Relaxed surfaces of CaZnGe2O6 (C2/c)

Miller indices refer to the conventional cell with roughly a = 10.2 Å, b = 9.0 Å, c = 5.4 Å, beta = 105.2°. A slab's termination, or an adsorbate's site, needn't be the most stable one. Unless it was free, the lattice is the bulk crystal's, which may come from another functional.

A (110) slab with H added as an adsorbate (4 Ca, 8 Ge, 1 H, 24 O and 4 Zn atoms), relaxed in RPBE with the first 30 atoms held:
41
Lattice="5.5834 0 0 1.4734 6.8436 0 0 0 28.4458" pbc="T T F"
O 3.525 3.856 6.246
O 1.914 0.132 6.806
Zn 2.73 2.215 7.036
Ge 3.73 5.285 7.219
O 0.945 2.689 7.731
O 5.361 5.431 8.105
Ca 5.7 0.619 8.31
O 3.778 1.931 8.745
Ge 0.93 4.139 8.708
O 2.508 5.1 8.699
O 1.676 0.671 10.369
Ge 3.252 1.611 10.386
O 6.052 3.864 10.381
O 4.472 0.287 10.784
Ca 4.143 5.036 10.89
O 3.199 2.931 11.551
Ge 0.437 0.43 11.742
Zn 1.377 3.766 12.262
O 2.34 5.676 12.298
O 0.435 1.796 12.855
O 5.148 4.522 13.091
O 3.243 0.642 13.647
Zn 4.206 2.552 13.684
Ge 5.147 5.887 14.203
O 2.384 3.387 14.395
Ca 1.44 1.282 15.056
O 6.695 6.031 15.162
O 5.115 2.454 15.564
Ge 2.332 4.707 15.56
O 3.907 5.647 15.577
Ge 4.616 2.161 17.233
O 1.853 4.401 17.213
O 3.001 1.271 17.281
Ca 5.506 5.703 17.588
O 5.715 0.814 17.846
O 4.7 3.567 18.288
Ge 1.784 0.981 18.794
Zn 2.959 4.314 18.938
O 3.763 6.12 19.169
H 0.96 3.161 19.845
O 1.906 2.906 19.859

A (110) slab with H added as an adsorbate (4 Ca, 8 Ge, 1 H, 24 O and 4 Zn atoms, net moment 0.8 μB), relaxed in RPBE with the first 30 atoms held:
41
Lattice="5.5834 0 0 1.4734 6.8436 0 0 0 28.4458" pbc="T T F"
O 3.525 3.856 6.246
O 1.914 0.132 6.806
Zn 2.73 2.215 7.036
Ge 3.73 5.285 7.219
O 0.945 2.689 7.731
O 5.361 5.431 8.105
Ca 5.7 0.619 8.31
O 3.778 1.931 8.745
Ge 0.93 4.139 8.708
O 2.508 5.1 8.699
O 1.676 0.671 10.369
Ge 3.252 1.611 10.386
O 6.052 3.864 10.381
O 4.472 0.287 10.784
Ca 4.143 5.036 10.89
O 3.199 2.931 11.551
Ge 0.437 0.43 11.742
Zn 1.377 3.766 12.262
O 2.34 5.676 12.298
O 0.435 1.796 12.855
O 5.148 4.522 13.091
O 3.243 0.642 13.647
Zn 4.206 2.552 13.684
Ge 5.147 5.887 14.203
O 2.384 3.387 14.395
Ca 1.44 1.282 15.056
O 6.695 6.031 15.162
O 5.115 2.454 15.564
Ge 2.332 4.707 15.56
O 3.907 5.647 15.577
Ge 4.62 2.157 17.234
O 1.85 4.386 17.208
O 3.003 1.277 17.282
Ca 5.511 5.695 17.578
O 5.728 0.809 17.828
O 4.7 3.565 18.287
Ge 1.787 0.983 18.803
Zn 2.962 4.326 18.93
O 3.788 6.117 19.134
O 1.938 2.97 19.918
H 0.988 3.201 19.919

A (110) slab with H added as an adsorbate (4 Ca, 8 Ge, 1 H, 24 O and 4 Zn atoms), relaxed in RPBE with the first 30 atoms held:
41
Lattice="5.5834 0 0 1.4734 6.8436 0 0 0 28.4458" pbc="T T F"
O 3.525 3.856 6.246
O 1.914 0.132 6.806
Zn 2.73 2.215 7.036
Ge 3.73 5.285 7.219
O 0.945 2.689 7.731
O 5.361 5.431 8.105
Ca 5.7 0.619 8.31
O 3.778 1.931 8.745
Ge 0.93 4.139 8.708
O 2.508 5.1 8.699
O 1.676 0.671 10.369
Ge 3.252 1.611 10.386
O 6.052 3.864 10.381
O 4.472 0.287 10.784
Ca 4.143 5.036 10.89
O 3.199 2.931 11.551
Ge 0.437 0.43 11.742
Zn 1.377 3.766 12.262
O 2.34 5.676 12.298
O 0.435 1.796 12.855
O 5.148 4.522 13.091
O 3.243 0.642 13.647
Zn 4.206 2.552 13.684
Ge 5.147 5.887 14.203
O 2.384 3.387 14.395
Ca 1.44 1.282 15.056
O 6.695 6.031 15.162
O 5.115 2.454 15.564
Ge 2.332 4.707 15.56
O 3.907 5.647 15.577
Ge 4.599 2.184 17.228
O 1.84 4.407 17.217
O 2.98 1.293 17.275
Ca 5.502 5.713 17.599
O 5.692 0.848 17.877
O 4.665 3.625 18.215
Ge 1.771 1.014 18.798
Zn 2.951 4.356 18.916
O 3.748 6.162 19.2
O 2.025 2.92 19.924
H 2.491 2.694 20.751

A (110) slab with H added as an adsorbate (4 Ca, 8 Ge, 1 H, 24 O and 4 Zn atoms, net moment 0.8 μB), relaxed in RPBE with the first 30 atoms held:
41
Lattice="5.5834 0 0 1.4734 6.8436 0 0 0 28.4458" pbc="T T F"
O 3.525 3.856 6.246
O 1.914 0.132 6.806
Zn 2.73 2.215 7.036
Ge 3.73 5.285 7.219
O 0.945 2.689 7.731
O 5.361 5.431 8.105
Ca 5.7 0.619 8.31
O 3.778 1.931 8.745
Ge 0.93 4.139 8.708
O 2.508 5.1 8.699
O 1.676 0.671 10.369
Ge 3.252 1.611 10.386
O 6.052 3.864 10.381
O 4.472 0.287 10.784
Ca 4.143 5.036 10.89
O 3.199 2.931 11.551
Ge 0.437 0.43 11.742
Zn 1.377 3.766 12.262
O 2.34 5.676 12.298
O 0.435 1.796 12.855
O 5.148 4.522 13.091
O 3.243 0.642 13.647
Zn 4.206 2.552 13.684
Ge 5.147 5.887 14.203
O 2.384 3.387 14.395
Ca 1.44 1.282 15.056
O 6.695 6.031 15.162
O 5.115 2.454 15.564
Ge 2.332 4.707 15.56
O 3.907 5.647 15.577
Ge 4.605 2.182 17.23
O 1.845 4.4 17.214
O 2.986 1.298 17.273
Ca 5.512 5.708 17.596
O 5.71 0.841 17.853
O 4.672 3.622 18.219
Ge 1.776 1.019 18.799
Zn 2.962 4.364 18.915
O 3.772 6.162 19.161
O 1.994 3.015 19.963
H 2.472 2.768 20.775

A (110) slab (4 Ca, 8 Ge, 24 O and 4 Zn atoms), relaxed in RPBE with the first 30 atoms held:
40
Lattice="5.5834 0 0 1.4734 6.8436 0 0 0 28.4458" pbc="T T F"
O 3.525 3.856 6.246
O 1.914 0.132 6.806
Zn 2.73 2.215 7.036
Ge 3.73 5.285 7.219
O 0.945 2.689 7.731
O 5.361 5.431 8.105
Ca 5.7 0.619 8.31
O 3.778 1.931 8.745
Ge 0.93 4.139 8.708
O 2.508 5.1 8.699
O 1.676 0.671 10.369
Ge 3.252 1.611 10.386
O 6.052 3.864 10.381
O 4.472 0.287 10.784
Ca 4.143 5.036 10.89
O 3.199 2.931 11.551
Ge 0.437 0.43 11.742
Zn 1.377 3.766 12.262
O 2.34 5.676 12.298
O 0.435 1.796 12.855
O 5.148 4.522 13.091
O 3.243 0.642 13.647
Zn 4.206 2.552 13.684
Ge 5.147 5.887 14.203
O 2.384 3.387 14.395
Ca 1.44 1.282 15.056
O 6.695 6.031 15.162
O 5.115 2.454 15.564
Ge 2.332 4.707 15.56
O 3.907 5.647 15.577
O 3.075 1.219 17.246
Ge 4.654 2.181 17.237
O 1.807 4.386 17.201
Ca 5.467 5.7 17.636
O 0.223 0.889 17.84
O 4.641 3.63 18.216
Ge 1.854 1.033 18.726
Zn 2.855 4.103 18.912
O 3.669 6.186 19.139
O 2.062 2.461 19.701
